Relaxed surfaces of Ga2SbP (I-42d)

Miller indices refer to the conventional cell with roughly a = 5.9 Å, c = 11.6 Å. A slab's termination, or an adsorbate's site, needn't be the most stable one. Unless it was free, the lattice is the bulk crystal's, which may come from another functional.

A (110) slab (12 Ga, 6 P and 6 Sb atoms), relaxed in r2SCAN:
24
Lattice="7.0579 0 0 -2.3003 6.6725 0 0 0 24.8289" pbc="T T F"
Sb 1.355 6.62 6.941
P 5.912 3.306 7.169
Ga -0.899 5.541 7.69
Ga 3.841 2.435 7.827
Ga 0.031 2.661 9.126
P 2.291 3.397 9.313
Sb 6.959 0.062 9.43
Ga 2.19 5.8 9.356
Ga 3.39 2.437 11.234
P 3.448 0.05 11.318
Sb 5.859 3.384 11.382
Ga -1.115 6.012 11.623
Ga 2.414 6.012 13.206
Sb 2.33 3.384 13.446
P 6.977 0.05 13.51
Ga -0.139 2.437 13.594
Sb 3.43 0.062 15.399
P 5.82 3.397 15.516
Ga -1.339 5.8 15.472
Ga 3.56 2.661 15.703
Ga 0.312 2.435 17.002
Ga 2.63 5.541 17.138
P 2.383 3.306 17.66
Sb -2.174 6.62 17.887

A (102) slab (20 Ga, 10 P and 10 Sb atoms), relaxed in r2SCAN:
40
Lattice="5.7947 0 0 0 16.3222 0 0 0 22.7447" pbc="T T F"
Sb 0.098 0.007 6.921
Sb 0.012 12.151 6.912
P 0.115 4.163 7.247
P 0.011 8.145 7.221
Ga 4.707 2.231 7.65
Ga 4.49 14.282 7.733
Ga 4.805 6.121 7.778
Ga 4.594 10.022 7.855
Ga 1.496 12.188 9.15
Ga 1.299 8.301 9.212
Sb 2.755 2.024 9.338
P 2.764 10.173 9.332
P 2.762 14.229 9.312
Ga 1.308 16.136 9.312
Ga 1.12 4.091 9.401
Sb 2.761 6.132 9.366
Ga 4.238 14.376 11.2
Sb 5.713 12.194 11.279
P 5.692 16.284 11.278
Ga 4.452 2.006 11.372
Ga 4.015 10.167 11.372
P 5.692 4.051 11.467
Ga 4.238 5.959 11.544
Sb 5.713 8.141 11.466
Ga 1.12 16.244 13.344
Sb 2.755 1.988 13.407
Ga 1.308 4.198 13.433
P 2.762 6.106 13.433
P 2.764 10.162 13.412
Sb 2.761 14.203 13.378
Ga 1.299 12.034 13.533
Ga 1.496 8.147 13.595
Ga 4.594 10.313 14.889
Ga 4.49 6.053 15.011
Ga 4.805 14.214 14.967
Ga 4.707 1.782 15.094
P 0.011 12.19 15.524
P 0.115 16.172 15.498
Sb 0.098 4.005 15.824
Sb 0.012 8.184 15.832

A (211) slab (20 Ga, 10 P and 10 Sb atoms), relaxed in r2SCAN with the first 15 atoms held:
40
Lattice="7.0579 0 0 -0.0784 10.815 0 0 0 26.6982" pbc="T T F"
Ga 5.937 3.026 11.06
P 6.979 9.263 11.564
Ga 4.709 9.862 11.974
Sb 5.829 5.399 12.196
Ga 3.382 6.228 12.7
Sb 4.679 1.535 12.828
Ga 2.231 2.48 13.05
P 3.451 8.486 13.46
Ga 1.18 9.201 13.588
P 2.3 4.623 14.092
Ga 0.03 5.222 14.502
Sb 1.15 0.759 14.724
Ga 5.76 1.588 15.228
Sb 6.979 7.71 15.356
Ga 4.532 8.655 15.578
Sb 1.013 3.255 7.028
Sb 0.284 0.489 7.432
Ga 6.085 4.594 8.112
P 6.051 6.938 8.23
Ga 5.053 0.956 8.456
Ga 3.979 7.504 8.994
P 4.548 3.123 9.076
Ga 2.214 3.603 9.375
Sb 3.441 9.997 9.603
Ga 0.973 0.067 10.054
Sb 2.245 6.089 10.287
Ga 6.893 7.136 10.488
P 1.128 2.264 10.96
P 5.804 3.835 15.996
Ga 3.474 4.434 16.197
P 4.627 0.011 16.615
Ga 2.308 0.642 17.126
Sb 3.426 6.889 17.162
Ga 0.176 4.33 17.84
Ga 1.101 7.821 17.841
Sb 2.452 3.062 18.213
Ga 6.005 9.881 18.236
Ga 5.371 7.524 18.737
P 1.183 10.031 18.687
P 0.077 6.175 19.261

A (101) slab (24 Ga, 12 P and 12 Sb atoms), relaxed in r2SCAN with the first 22 atoms held:
48
Lattice="5.7947 0 0 0 12.8716 0 0 0 29.8028" pbc="T T F"
Ga 1.449 5.859 11.475
Ga 4.346 12.295 11.475
Sb 2.897 3.827 12.314
Sb 0 10.263 12.314
Ga 1.233 1.892 12.961
Ga 4.13 8.328 12.961
Sb 0 6.393 13.608
Sb 2.897 12.829 13.608
Ga 4.346 4.361 14.447
Ga 1.449 10.796 14.447
P 0 2.523 14.901
P 2.897 8.959 14.901
Ga 4.562 0.588 15.548
Ga 1.664 7.023 15.548
P 2.897 5.088 16.195
P 0 11.524 16.195
Ga 1.449 3.251 16.649
Ga 4.346 9.686 16.649
Sb 2.897 1.218 17.489
Sb 0 7.654 17.489
Ga 4.13 5.719 18.135
Ga 1.233 12.155 18.135
Sb 5.32 0.534 7.181
Ga 0.679 3.861 7.384
Sb 0.128 8.952 8.115
Sb 3.284 2.343 8.202
Ga 4.538 11.195 8.325
Ga 1.424 0.641 9.202
Ga 4.701 7.148 9.578
P 0.074 5.108 9.674
P 2.769 11.576 9.775
Ga 1.584 9.573 10.301
Ga 4.557 3.189 10.369
P 0.02 1.283 11.043
P 2.892 7.692 11
Sb 2.909 10.168 18.725
Sb 5.785 3.798 18.821
Ga 4.284 1.805 19.646
Ga 1.493 8.125 19.63
P 5.673 12.813 20.031
P 3.037 6.362 20.197
Ga 2.027 4.254 20.413
Ga 4.539 10.831 20.69
Ga 1.751 0.399 21.366
P 2.976 2.401 21.539
P 0.508 9.361 21.457
Ga 4.208 8.11 22.435
Sb 2.358 10.933 22.529
